Relaxed structures from a DFT study of Mg on Al's site next to O on N's site in AlN (P63mc)

They can include metastable forms and reference structures, such as a clean host or a free molecule. Learned potentials proposed many of the starting structures, and made any amorphous part.

A periodic cell (Al149MgN149O), relaxed in DD-r2SCAN (23.6% exact exchange):
300
Lattice="15.468 0 0 -7.734 13.3956 0 0 0 14.8518" pbc="T T T"
Al -0.005 1.787 -0.001
Al 3.092 1.788 0
Al 6.189 1.785 -0.001
Al 12.361 1.81 0
Al -1.545 4.472 0.003
Al 1.546 4.465 0
Al 4.638 4.465 0
Al 7.729 4.47 0.002
Al -3.094 7.144 0
Al -0.006 7.138 0.003
Al 3.09 7.147 -0.001
Al 6.189 7.138 0.001
Al 9.282 7.142 0
Al -4.638 9.823 0
Al 1.519 9.823 0
Al 4.655 9.774 0.005
Al 7.745 9.816 0.003
Al -6.181 12.503 0.001
Al -3.101 12.504 0.002
Al 6.237 12.514 0.005
N -0.006 1.782 1.89
N 3.089 1.787 1.891
N 6.184 1.787 1.891
N 9.28 1.788 1.893
N 12.375 1.791 1.895
N -1.546 4.467 1.894
N 1.545 4.466 1.891
N 4.637 4.468 1.891
N 7.73 4.469 1.893
N 10.826 4.466 1.891
N -3.095 7.144 1.892
N -0.001 7.142 1.894
N 6.185 7.149 1.891
N 9.279 7.145 1.892
N 3.094 7.151 1.89
N -4.643 9.824 1.892
N -1.549 9.823 1.891
N 1.543 9.819 1.895
N 4.644 9.839 1.873
N 7.734 9.823 1.891
N -6.193 12.501 1.891
N -3.1 12.503 1.893
N -0.003 12.501 1.893
N 6.175 12.491 1.873
N 3.105 12.495 2.006
Al 1.544 0.893 2.476
Al 4.639 0.894 2.475
Al 7.736 0.891 2.472
Al 10.826 0.887 2.486
Al 13.911 0.893 2.475
Al -0.003 3.572 2.476
Al 3.092 3.573 2.475
Al 6.185 3.572 2.475
Al 9.279 3.571 2.474
Al 12.373 3.573 2.477
Al -1.548 6.252 2.478
Al 1.546 6.253 2.476
Al 4.638 6.253 2.476
Al 7.733 6.252 2.477
Al 10.827 6.25 2.475
Al -3.094 8.931 2.475
Al -0.002 8.93 2.477
Al 3.088 8.938 2.475
Al 6.188 8.933 2.479
Al 9.282 8.929 2.478
Al -4.642 11.609 2.477
Al -1.547 11.611 2.474
Al 1.551 11.613 2.486
Al 4.63 11.615 2.516
Al 7.732 11.607 2.479
N 1.545 0.893 4.366
N 4.637 0.894 4.366
N 7.732 0.894 4.368
N 10.827 0.906 4.385
N 13.919 0.887 4.367
N -0.001 3.571 4.366
N 3.092 3.573 4.366
N 6.184 3.574 4.366
N 9.278 3.576 4.367
N 12.375 3.574 4.369
N -1.548 6.252 4.368
N 1.547 6.252 4.366
N 4.639 6.252 4.366
N 7.732 6.254 4.367
N 10.826 6.253 4.366
N -3.096 8.93 4.366
N -0.002 8.928 4.369
N 3.097 8.934 4.367
N 6.184 8.931 4.368
N 9.278 8.931 4.368
N -4.644 11.609 4.367
N -1.552 11.609 4.367
N 1.535 11.603 4.385
N 4.655 11.6 4.397
N 7.731 11.611 4.368
Al 6.186 1.786 4.948
Al 7.732 4.466 4.949
Al 10.826 4.466 4.949
Al -1.549 9.824 4.949
Al -3.096 12.503 4.949
Al 3.09 12.504 4.937
Al -0.002 1.785 4.95
Al 3.092 1.787 4.95
Al 9.278 1.789 4.953
Al 12.372 1.788 4.956
Al -1.548 4.466 4.951
Al 1.546 4.465 4.95
Al 4.639 4.465 4.95
Al -3.095 7.145 4.95
Al -0.002 7.144 4.951
Al 3.093 7.146 4.95
Al 6.186 7.144 4.952
Al 9.28 7.144 4.951
Al -4.641 9.824 4.951
Al 1.543 9.823 4.956
Al 4.641 9.82 4.968
Al 7.732 9.824 4.954
Al -6.188 12.503 4.952
Al -0.004 12.502 4.953
Al 6.19 12.502 4.969
N -0.001 1.786 6.842
N 3.091 1.786 6.841
N 6.184 1.788 6.839
N 9.278 1.788 6.845
N 12.376 1.787 6.848
N -1.547 4.466 6.841
N 1.546 4.465 6.841
N 4.638 4.466 6.841
N 7.731 4.466 6.841
N 10.826 4.466 6.84
N -3.095 7.145 6.841
N -0.001 7.143 6.841
N 3.093 7.144 6.842
N 6.186 7.145 6.843
N 9.279 7.145 6.842
N -4.642 9.824 6.842
N -1.549 9.823 6.84
N 1.547 9.821 6.848
N 7.732 9.824 6.845
N -6.189 12.502 6.843
N -3.096 12.503 6.841
N -0.004 12.503 6.845
N 3.094 12.502 6.841
N 4.64 9.821 6.857
N 6.189 12.503 6.857
Al 1.546 0.894 7.426
Al 4.639 0.894 7.425
Al 7.73 0.894 7.424
Al 10.825 0.891 7.424
Al 13.922 0.896 7.43
Al -0.001 3.573 7.425
Al 3.092 3.572 7.425
Al 6.186 3.572 7.425
Al 9.279 3.574 7.424
Al 12.373 3.574 7.424
Al -1.548 6.251 7.425
Al 1.545 6.251 7.425
Al 4.639 6.251 7.426
Al 7.733 6.25 7.425
Al 10.827 6.251 7.426
Al -3.094 8.93 7.426
Al -0.003 8.93 7.424
Al 3.091 8.928 7.43
Al 6.188 8.928 7.431
Al 9.281 8.929 7.426
Al -4.64 11.61 7.425
Al -1.549 11.609 7.424
Al 1.547 11.612 7.424
Al 4.635 11.612 7.431
Al 7.736 11.609 7.431
N 1.546 0.893 9.318
N 4.638 0.893 9.316
N 7.73 0.895 9.311
N 10.826 0.89 9.32
N 13.923 0.893 9.32
N -0.001 3.572 9.317
N 3.092 3.572 9.317
N 6.185 3.573 9.316
N 9.28 3.575 9.314
N 12.373 3.575 9.313
N -1.548 6.252 9.315
N 1.546 6.251 9.317
N 4.639 6.251 9.318
N 7.733 6.251 9.316
N 10.827 6.252 9.317
N -3.095 8.93 9.317
N -0.004 8.929 9.313
N 3.094 8.927 9.32
N 6.188 8.929 9.323
N 9.281 8.93 9.317
N -4.641 11.609 9.316
N -1.55 11.608 9.314
N 1.548 11.611 9.32
N 4.638 11.61 9.334
N 7.735 11.608 9.323
Al 0.001 1.789 9.902
Al 3.094 1.786 9.901
Al 6.186 1.786 9.901
Al 9.275 1.788 9.896
Al 12.373 1.79 9.896
Al -1.549 4.466 9.9
Al 1.545 4.465 9.901
Al 4.64 4.464 9.901
Al 7.733 4.464 9.9
Al 10.826 4.465 9.901
Al -3.094 7.144 9.901
Al -0.002 7.144 9.9
Al 3.091 7.141 9.902
Al 6.187 7.14 9.9
Al 9.281 7.143 9.9
Al -4.639 9.823 9.9
Al -1.548 9.824 9.901
Al 1.542 9.822 9.895
Al 4.639 9.817 9.896
Al 7.737 9.821 9.901
Al -6.184 12.504 9.9
Al -3.094 12.503 9.9
Al -0.005 12.505 9.896
Al 3.087 12.506 9.915
Al 6.191 12.506 9.896
N 0 1.786 11.794
N 3.092 1.787 11.793
N 6.184 1.787 11.792
N 9.272 1.791 11.778
N 12.381 1.793 11.778
N -1.546 4.467 11.789
N 1.546 4.465 11.792
N 4.639 4.466 11.793
N 7.731 4.467 11.79
N 10.826 4.465 11.792
N -3.094 7.144 11.792
N -0.001 7.142 11.789
N 3.093 7.144 11.794
N 6.186 7.142 11.792
N 9.28 7.143 11.792
N -4.641 9.824 11.792
N -1.548 9.824 11.792
N 1.544 9.813 11.778
N 4.643 9.82 11.8
N 7.736 9.822 11.793
N -6.186 12.504 11.792
N -3.097 12.504 11.79
N -0.009 12.507 11.778
N 3.1 12.498 11.83
N 6.191 12.501 11.8
Al 4.653 11.601 12.312
Al 1.547 0.894 12.377
Al 4.64 0.893 12.377
Al 7.734 0.892 12.376
Al 10.825 0.921 12.386
Al 13.916 0.902 12.369
Al -0.002 3.575 12.376
Al 3.092 3.572 12.376
Al 6.186 3.571 12.377
Al 9.277 3.572 12.378
Al 12.375 3.575 12.378
Al 4.639 6.249 12.377
Al 7.735 6.248 12.376
Al 10.828 6.25 12.377
Al -1.548 6.251 12.376
Al 1.543 6.251 12.376
Al -3.093 8.93 12.377
Al -0.003 8.927 12.378
Al 3.083 8.929 12.369
Al 6.195 8.922 12.37
Al 9.285 8.927 12.376
Al -4.638 11.609 12.376
Al -1.549 11.612 12.378
Al 1.521 11.597 12.386
Al 7.745 11.606 12.37
N 10.835 1.014 14.229
N 1.446 11.542 14.229
O 4.772 11.533 14.205
N 1.541 0.892 14.268
N 4.635 0.895 14.268
N 7.733 0.893 14.267
N 13.908 0.878 14.264
N -0.002 3.57 14.268
N 3.091 3.573 14.267
N 6.183 3.575 14.268
N 9.268 3.593 14.267
N 12.387 3.594 14.267
N -1.547 6.251 14.267
N 1.547 6.253 14.268
N 4.638 6.256 14.268
N 7.731 6.256 14.267
N 10.827 6.254 14.267
N -3.097 8.929 14.267
N -0.013 8.908 14.267
N 3.099 8.948 14.264
N 6.195 8.93 14.264
N 9.283 8.929 14.267
N -4.647 11.608 14.267
N -1.572 11.609 14.267
N 7.738 11.603 14.264
Al 9.287 1.799 14.847
Al 10.826 4.466 14.849
Al -1.549 9.823 14.849
Al -0.009 12.49 14.847
Mg 3.067 12.517 14.84

A periodic cell (Al149MgN149O), relaxed in r2SCAN:
300
Lattice="15.5355 0 0 -7.7677 13.4541 0 0 0 14.9367" pbc="T T T"
Al -0.004 1.795 0
Al 3.105 1.795 0.001
Al 6.216 1.792 0
Al 12.414 1.818 0.001
Al -1.552 4.492 0.004
Al 1.553 4.485 0.001
Al 4.658 4.485 0.001
Al 7.762 4.489 0.003
Al -3.107 7.175 0.001
Al -0.006 7.169 0.004
Al 3.104 7.178 0
Al 6.216 7.169 0.002
Al 9.323 7.173 0.001
Al 4.675 9.815 0.007
Al -4.658 9.865 0.001
Al 1.526 9.866 0.001
Al 7.779 9.859 0.004
Al -6.208 12.558 0.002
Al -3.114 12.559 0.003
Al 6.266 12.57 0.007
N -0.006 1.79 1.9
N 3.103 1.794 1.901
N 6.212 1.795 1.901
N 9.32 1.796 1.903
N 12.429 1.799 1.905
N -1.553 4.486 1.904
N 1.552 4.485 1.901
N 4.658 4.487 1.901
N 7.764 4.488 1.903
N 10.874 4.486 1.901
N -3.108 7.176 1.901
N -0.002 7.173 1.904
N 3.107 7.182 1.9
N 6.212 7.18 1.901
N 9.319 7.176 1.901
N -4.663 9.867 1.901
N -1.556 9.866 1.901
N 1.549 9.863 1.905
N 4.664 9.881 1.884
N 7.768 9.866 1.901
N 6.202 12.546 1.884
N -6.22 12.556 1.901
N -3.113 12.558 1.903
N -0.003 12.556 1.903
N 3.118 12.55 2.016
Al 1.551 0.897 2.491
Al 4.66 0.898 2.49
Al 7.77 0.895 2.487
Al 10.874 0.891 2.501
Al 13.972 0.898 2.49
Al -0.003 3.587 2.491
Al 3.105 3.588 2.491
Al 6.213 3.587 2.49
Al 9.319 3.586 2.489
Al 12.427 3.589 2.492
Al -1.555 6.279 2.493
Al 1.552 6.28 2.491
Al 4.658 6.28 2.491
Al 7.767 6.279 2.492
Al 10.874 6.278 2.49
Al -3.107 8.97 2.49
Al -0.002 8.969 2.492
Al 3.101 8.977 2.49
Al 6.215 8.972 2.494
Al 9.323 8.968 2.493
Al -4.662 11.66 2.492
Al -1.554 11.662 2.489
Al 1.558 11.664 2.501
Al 4.65 11.666 2.53
Al 7.766 11.657 2.494
N 1.551 0.897 4.39
N 4.658 0.898 4.39
N 7.766 0.897 4.392
N 10.874 0.91 4.409
N 13.98 0.891 4.391
N -0.001 3.586 4.391
N 3.105 3.588 4.39
N 6.211 3.589 4.39
N 9.318 3.591 4.391
N 12.429 3.59 4.393
N -1.555 6.279 4.392
N 1.554 6.279 4.39
N 4.659 6.28 4.39
N 7.765 6.281 4.391
N 10.873 6.28 4.39
N -3.11 8.969 4.39
N -0.002 8.967 4.393
N 3.111 8.973 4.391
N 6.212 8.97 4.392
N 9.319 8.97 4.392
N -4.664 11.66 4.391
N -1.559 11.66 4.391
N 1.541 11.654 4.409
N 4.675 11.651 4.421
N 7.766 11.661 4.392
Al -0.002 1.793 4.98
Al 3.106 1.794 4.979
Al 6.213 1.794 4.977
Al 9.319 1.797 4.983
Al 12.426 1.796 4.985
Al -1.555 4.485 4.98
Al 1.552 4.485 4.979
Al 4.659 4.485 4.979
Al 7.766 4.485 4.978
Al 10.873 4.485 4.979
Al -3.109 7.176 4.98
Al -0.002 7.175 4.98
Al 3.106 7.177 4.98
Al 6.213 7.175 4.981
Al 9.32 7.175 4.98
Al -4.661 9.866 4.98
Al -1.555 9.867 4.979
Al 1.55 9.866 4.985
Al 4.662 9.863 4.997
Al 7.766 9.867 4.983
Al -6.215 12.558 4.981
Al -3.109 12.558 4.979
Al -0.005 12.557 4.983
Al 3.103 12.559 4.966
Al 6.217 12.557 4.997
N -0.001 1.794 6.88
N 3.105 1.794 6.88
N 6.211 1.795 6.877
N 9.318 1.796 6.884
N 12.43 1.795 6.886
N -1.554 4.485 6.88
N 1.552 4.485 6.88
N 4.659 4.485 6.88
N 7.765 4.486 6.879
N 10.873 4.486 6.878
N -3.109 7.176 6.88
N -0.001 7.174 6.88
N 3.106 7.175 6.88
N 6.213 7.176 6.881
N 9.32 7.176 6.88
N -4.662 9.866 6.88
N -1.556 9.866 6.879
N 1.553 9.864 6.886
N 4.661 9.864 6.895
N 7.766 9.867 6.883
N -6.216 12.557 6.882
N -3.11 12.558 6.879
N -0.004 12.558 6.884
N 3.107 12.557 6.879
N 6.216 12.558 6.895
Al 1.553 0.898 7.469
Al 4.66 0.897 7.468
Al 7.764 0.898 7.467
Al 10.872 0.895 7.467
Al 13.982 0.9 7.473
Al -0.001 3.589 7.468
Al 3.106 3.588 7.469
Al 6.213 3.588 7.468
Al 9.32 3.589 7.468
Al 12.427 3.59 7.468
Al -1.555 6.279 7.468
Al 1.552 6.278 7.468
Al 4.659 6.278 7.469
Al 7.767 6.278 7.469
Al 10.874 6.278 7.469
Al -3.108 8.969 7.469
Al -0.003 8.969 7.468
Al 3.104 8.967 7.473
Al 6.215 8.967 7.474
Al 9.322 8.968 7.469
Al -4.661 11.66 7.469
Al -1.556 11.66 7.468
Al 1.553 11.662 7.467
Al 4.656 11.663 7.474
Al 7.769 11.66 7.474
N 1.553 0.897 9.37
N 4.659 0.897 9.368
N 7.763 0.899 9.364
N 10.873 0.894 9.372
N 13.984 0.897 9.372
N -0.001 3.588 9.369
N 3.106 3.588 9.369
N 6.212 3.588 9.368
N 9.32 3.591 9.366
N 12.427 3.591 9.366
N -1.555 6.279 9.367
N 1.553 6.278 9.369
N 4.659 6.278 9.37
N 7.767 6.279 9.369
N 10.874 6.279 9.369
N -3.108 8.969 9.369
N -0.004 8.968 9.366
N 3.107 8.966 9.372
N 6.215 8.968 9.375
N 9.321 8.969 9.37
N -4.662 11.66 9.369
N -1.557 11.659 9.366
N 1.554 11.662 9.372
N 4.658 11.661 9.386
N 7.769 11.659 9.375
Al 0.001 1.796 9.959
Al 3.107 1.794 9.959
Al 6.213 1.794 9.959
Al 9.316 1.796 9.953
Al 12.427 1.798 9.953
Al -1.555 4.486 9.957
Al 1.552 4.485 9.958
Al 4.66 4.483 9.958
Al 7.767 4.483 9.958
Al 10.873 4.484 9.959
Al -3.108 7.175 9.958
Al -0.002 7.176 9.957
Al 3.105 7.173 9.959
Al 6.214 7.171 9.958
Al 9.321 7.174 9.958
Al -4.66 9.866 9.958
Al -1.555 9.867 9.959
Al 1.549 9.864 9.953
Al 4.659 9.86 9.953
Al 7.771 9.864 9.958
Al -6.211 12.559 9.958
Al -3.107 12.558 9.958
Al -0.005 12.56 9.953
Al 3.1 12.561 9.972
Al 6.218 12.561 9.953
N 9.312 1.798 11.845
N 12.436 1.801 11.844
N 1.551 9.856 11.844
N -0.009 12.562 11.845
N 0 1.794 11.861
N 3.105 1.794 11.859
N 6.211 1.795 11.858
N -1.553 4.486 11.856
N 1.553 4.485 11.859
N 4.659 4.485 11.859
N 7.764 4.486 11.856
N 10.873 4.484 11.858
N -3.108 7.175 11.858
N -0.001 7.173 11.856
N 3.107 7.175 11.861
N 6.213 7.173 11.858
N 9.32 7.175 11.858
N -4.661 9.867 11.858
N -1.554 9.867 11.859
N 4.663 9.863 11.866
N 7.77 9.865 11.859
N -6.213 12.558 11.858
N -3.11 12.559 11.856
N 3.113 12.553 11.896
N 6.218 12.556 11.866
Al 1.554 0.898 12.448
Al 4.66 0.897 12.449
Al 7.768 0.896 12.448
Al 13.977 0.906 12.441
Al -0.002 3.59 12.447
Al 3.106 3.588 12.448
Al 6.213 3.587 12.449
Al 12.429 3.591 12.449
Al -1.554 6.278 12.448
Al 1.55 6.278 12.447
Al 4.659 6.277 12.448
Al 7.769 6.275 12.447
Al 10.875 6.277 12.449
Al -3.106 8.969 12.449
Al -0.003 8.966 12.449
Al 3.096 8.968 12.441
Al 6.222 8.961 12.442
Al 9.326 8.966 12.447
Al -4.658 11.66 12.448
Al 4.673 11.652 12.382
Al 7.779 11.657 12.442
Al 10.872 0.925 12.458
Al 9.318 3.587 12.45
Al 1.527 11.647 12.458
Al -1.556 11.662 12.45
N 1.548 0.896 14.349
N 4.656 0.899 14.349
N 7.766 0.897 14.348
N 13.969 0.883 14.345
N 10.882 1.018 14.309
N -0.001 3.586 14.348
N 3.104 3.589 14.348
N 6.21 3.59 14.349
N 9.309 3.609 14.348
N 12.441 3.61 14.348
N -1.554 6.278 14.348
N 1.554 6.28 14.348
N 4.659 6.283 14.349
N 7.765 6.284 14.348
N 10.874 6.282 14.348
N -0.014 8.946 14.348
N -3.111 8.968 14.348
N 3.112 8.987 14.345
N 6.222 8.968 14.344
N 9.323 8.968 14.347
N 1.452 11.592 14.309
O 4.793 11.584 14.286
N -4.667 11.659 14.348
N -1.579 11.66 14.348
N 7.772 11.653 14.344
Al 9.327 1.807 14.932
Al 10.873 4.486 14.935
Al -1.556 9.866 14.935
Al -0.009 12.545 14.932
Mg 3.079 12.573 14.927

A periodic cell (Al149MgN149O, charge +1, net moment 1 μB), relaxed in HSEsol:
300
Lattice="15.4668 0 0 -7.7334 13.3947 0 0 0 14.8366" pbc="T T T"
Al 12.379 1.823 0.001
Al -1.54 4.475 0
Al 7.727 4.471 -0.001
Al -0.006 7.133 0
Al 1.517 9.8 0.001
Al -3.102 12.504 -0.001
N -0.005 1.782 1.886
N 3.089 1.787 1.888
N 6.181 1.789 1.89
N 9.269 1.798 1.893
N 12.38 1.798 1.894
N -1.543 4.468 1.891
N 1.546 4.465 1.888
N 4.637 4.468 1.888
N 7.726 4.471 1.89
N 10.826 4.466 1.89
N -3.094 7.144 1.889
N -0.001 7.139 1.891
N 3.094 7.149 1.886
N 6.183 7.148 1.887
N 9.278 7.145 1.888
N -4.643 9.824 1.888
N -1.549 9.823 1.89
N 1.54 9.811 1.894
N 4.641 9.836 1.864
N 7.732 9.823 1.887
N -6.192 12.502 1.887
N -3.103 12.504 1.89
N -0.016 12.505 1.893
N 6.175 12.494 1.864
N 3.09 12.504 2.076
Al 1.547 0.895 2.472
Al 4.635 0.895 2.472
Al 7.724 0.898 2.473
Al 13.919 0.899 2.473
Al 10.822 0.966 2.482
Al 0.001 3.573 2.472
Al 3.092 3.572 2.471
Al 6.182 3.574 2.472
Al 9.272 3.587 2.473
Al 12.377 3.588 2.476
Al 1.546 6.249 2.472
Al 4.638 6.249 2.472
Al -1.548 6.252 2.474
Al 7.732 6.254 2.473
Al 10.826 6.253 2.471
Al -3.096 8.929 2.471
Al -0.012 8.918 2.476
Al 3.087 8.927 2.473
Al 6.194 8.924 2.473
Al 9.283 8.928 2.473
Al -4.643 11.608 2.473
Al -1.564 11.608 2.473
Al 1.481 11.576 2.482
Al 4.691 11.579 2.513
Al 7.742 11.605 2.473
N 1.544 0.892 4.361
N 4.637 0.893 4.362
N 7.731 0.894 4.364
N 10.825 0.895 4.37
N 13.918 0.888 4.361
N -0.001 3.571 4.361
N 3.092 3.572 4.361
N 6.185 3.574 4.362
N 9.278 3.574 4.363
N 12.373 3.572 4.365
N -1.548 6.251 4.363
N 1.547 6.252 4.361
N 4.639 6.253 4.361
N 7.731 6.254 4.362
N 10.825 6.252 4.361
N -3.096 8.93 4.361
N -0.001 8.93 4.365
N 3.097 8.934 4.361
N 6.18 8.935 4.36
N 9.276 8.932 4.362
N -4.645 11.609 4.362
N -1.55 11.609 4.363
N 1.544 11.609 4.37
N 4.64 11.608 4.381
N 7.726 11.611 4.36
Al 0.002 1.788 4.946
Al 3.092 1.787 4.945
Al 6.181 1.789 4.945
Al -1.546 4.467 4.946
Al 1.546 4.465 4.944
Al 4.638 4.465 4.945
Al 7.73 4.468 4.945
Al 10.825 4.468 4.946
Al -3.095 7.145 4.945
Al -0.002 7.141 4.946
Al 3.093 7.141 4.946
Al 6.185 7.143 4.946
Al 9.279 7.144 4.945
Al -4.641 9.823 4.945
Al -1.551 9.822 4.946
Al 7.733 9.823 4.947
Al -6.187 12.503 4.946
Al -3.098 12.503 4.945
Al 9.268 1.794 4.951
Al 12.38 1.792 4.952
Al 1.544 9.813 4.952
Al 4.638 9.811 4.965
Al -0.013 12.508 4.951
Al 3.087 12.505 4.957
Al 6.195 12.509 4.965
N -0.002 1.785 6.835
N 3.092 1.786 6.834
N 6.186 1.786 6.834
N 9.282 1.784 6.839
N 12.371 1.783 6.841
N -1.547 4.464 6.835
N 1.546 4.465 6.834
N 4.639 4.466 6.834
N 7.733 4.465 6.834
N 10.826 4.465 6.835
N -3.094 7.144 6.834
N 0 7.144 6.835
N 3.093 7.146 6.835
N 6.185 7.146 6.835
N 9.279 7.144 6.834
N -4.641 9.823 6.834
N -1.547 9.823 6.835
N 1.548 9.825 6.841
N 4.639 9.826 6.85
N 7.731 9.824 6.837
N -6.19 12.501 6.835
N -3.094 12.502 6.834
N 0.002 12.5 6.839
N 3.094 12.501 6.844
N 6.183 12.5 6.85
Al 1.547 0.894 7.417
Al 4.639 0.893 7.417
Al 7.731 0.894 7.42
Al 10.825 0.893 7.43
Al 13.922 0.897 7.424
Al 0 3.573 7.417
Al 3.093 3.572 7.417
Al 6.186 3.572 7.417
Al 9.28 3.575 7.418
Al 12.372 3.576 7.418
Al 1.546 6.25 7.417
Al 4.639 6.25 7.417
Al -1.548 6.251 7.416
Al 7.734 6.25 7.416
Al 10.827 6.251 7.417
Al -3.094 8.929 7.417
Al -0.004 8.928 7.418
Al 3.09 8.926 7.424
Al 6.19 8.927 7.423
Al 9.282 8.928 7.416
Al -4.64 11.608 7.416
Al -1.55 11.607 7.418
Al 1.546 11.61 7.43
Al 4.636 11.61 7.438
Al 7.737 11.607 7.423
N 1.547 0.893 9.308
N 4.64 0.893 9.307
N 7.734 0.892 9.309
N 10.827 0.887 9.324
N 13.921 0.893 9.315
N 0 3.572 9.307
N 3.093 3.572 9.307
N 6.187 3.571 9.307
N 9.281 3.571 9.308
N 12.373 3.572 9.307
N 7.735 6.25 9.306
N 10.827 6.25 9.307
N -1.547 6.251 9.306
N 1.547 6.25 9.307
N 4.64 6.25 9.308
N -3.092 8.929 9.307
N 0 8.93 9.307
N 3.094 8.928 9.315
N 6.188 8.928 9.314
N 9.282 8.929 9.306
N -4.639 11.608 9.306
N -1.546 11.608 9.308
N 1.551 11.611 9.324
N 4.638 11.61 9.339
N 7.736 11.608 9.314
Al 0.005 1.789 9.89
Al 3.095 1.787 9.889
Al 6.186 1.786 9.891
Al 9.276 1.789 9.893
Al 12.375 1.791 9.891
Al -1.546 4.466 9.888
Al 1.547 4.464 9.888
Al 4.64 4.463 9.889
Al 7.733 4.463 9.888
Al 10.827 4.465 9.89
Al -3.093 7.143 9.889
Al -0.001 7.142 9.888
Al 3.092 7.138 9.89
Al 6.189 7.137 9.887
Al 9.282 7.142 9.888
Al -4.637 9.822 9.888
Al -1.547 9.822 9.89
Al 1.543 9.819 9.891
Al 4.641 9.811 9.888
Al 7.739 9.819 9.888
Al -6.18 12.503 9.887
Al -3.093 12.502 9.888
Al -0.004 12.503 9.893
Al 3.088 12.504 9.919
Al 6.197 12.506 9.888
N 0.002 1.786 11.782
N 3.094 1.786 11.779
N 6.187 1.786 11.782
N 9.276 1.787 11.781
N 12.381 1.791 11.778
N -1.544 4.466 11.777
N 1.548 4.464 11.779
N 4.64 4.464 11.779
N 7.732 4.464 11.778
N 10.827 4.464 11.781
N -3.093 7.143 11.779
N 0 7.14 11.777
N 3.094 7.141 11.782
N 6.188 7.138 11.778
N 9.281 7.142 11.778
N -4.638 9.822 11.778
N -1.546 9.823 11.781
N 1.546 9.814 11.778
N 4.645 9.813 11.793
N 7.738 9.82 11.78
N -6.181 12.503 11.778
N -3.093 12.503 11.778
N -0.003 12.504 11.781
N 3.104 12.495 11.848
N 6.197 12.501 11.793
Al 4.668 11.592 12.288
Al 1.551 0.894 12.36
Al 4.64 0.893 12.362
Al 7.731 0.894 12.367
Al 10.829 0.924 12.377
Al 13.923 0.904 12.356
Al 0.001 3.575 12.36
Al 3.094 3.571 12.36
Al 6.186 3.571 12.362
Al 9.278 3.576 12.365
Al 12.377 3.581 12.363
Al 1.544 6.248 12.36
Al 4.641 6.246 12.36
Al 7.737 6.246 12.359
Al -1.547 6.251 12.36
Al 10.829 6.25 12.361
Al -3.092 8.928 12.361
Al -0.006 8.922 12.363
Al 3.085 8.922 12.356
Al 6.203 8.915 12.353
Al 9.289 8.925 12.359
Al -4.635 11.607 12.359
Al -1.552 11.608 12.365
Al 1.521 11.591 12.377
Al 7.754 11.602 12.353
N 10.839 1.01 14.248
N 6.201 8.924 14.246
N 1.451 11.539 14.248
O 4.777 11.529 14.201
N 7.745 11.599 14.246
N 1.543 0.891 14.252
N 4.636 0.894 14.253
N 7.733 0.893 14.259
N 13.909 0.88 14.252
N 0 3.57 14.252
N 3.092 3.572 14.251
N 6.184 3.574 14.253
N 9.27 3.592 14.254
N 12.387 3.596 14.253
N -1.547 6.251 14.251
N 1.548 6.252 14.252
N 4.64 6.254 14.252
N 7.734 6.254 14.25
N 10.828 6.253 14.252
N -3.095 8.927 14.252
N -0.014 8.906 14.253
N 3.099 8.945 14.252
N 9.285 8.926 14.25
N -4.643 11.606 14.25
N -1.569 11.607 14.254
Mg 3.096 12.5 14.735
Al 0.003 1.789 14.833
Al 3.093 1.788 14.834
Al 6.183 1.788 14.835
Al 9.273 1.809 14.834
Al 1.548 4.464 14.834
Al 4.638 4.464 14.834
Al 10.827 4.47 14.833
Al -3.093 7.143 14.834
Al 3.092 7.139 14.833
Al 6.192 7.132 14.833
Al 9.283 7.141 14.834
Al -4.636 9.821 14.834
Al -1.551 9.82 14.833
Al 4.663 9.757 14.831
Al 7.751 9.812 14.835
Al -6.174 12.503 14.833
Al -0.023 12.496 14.834
Al 6.255 12.515 14.831
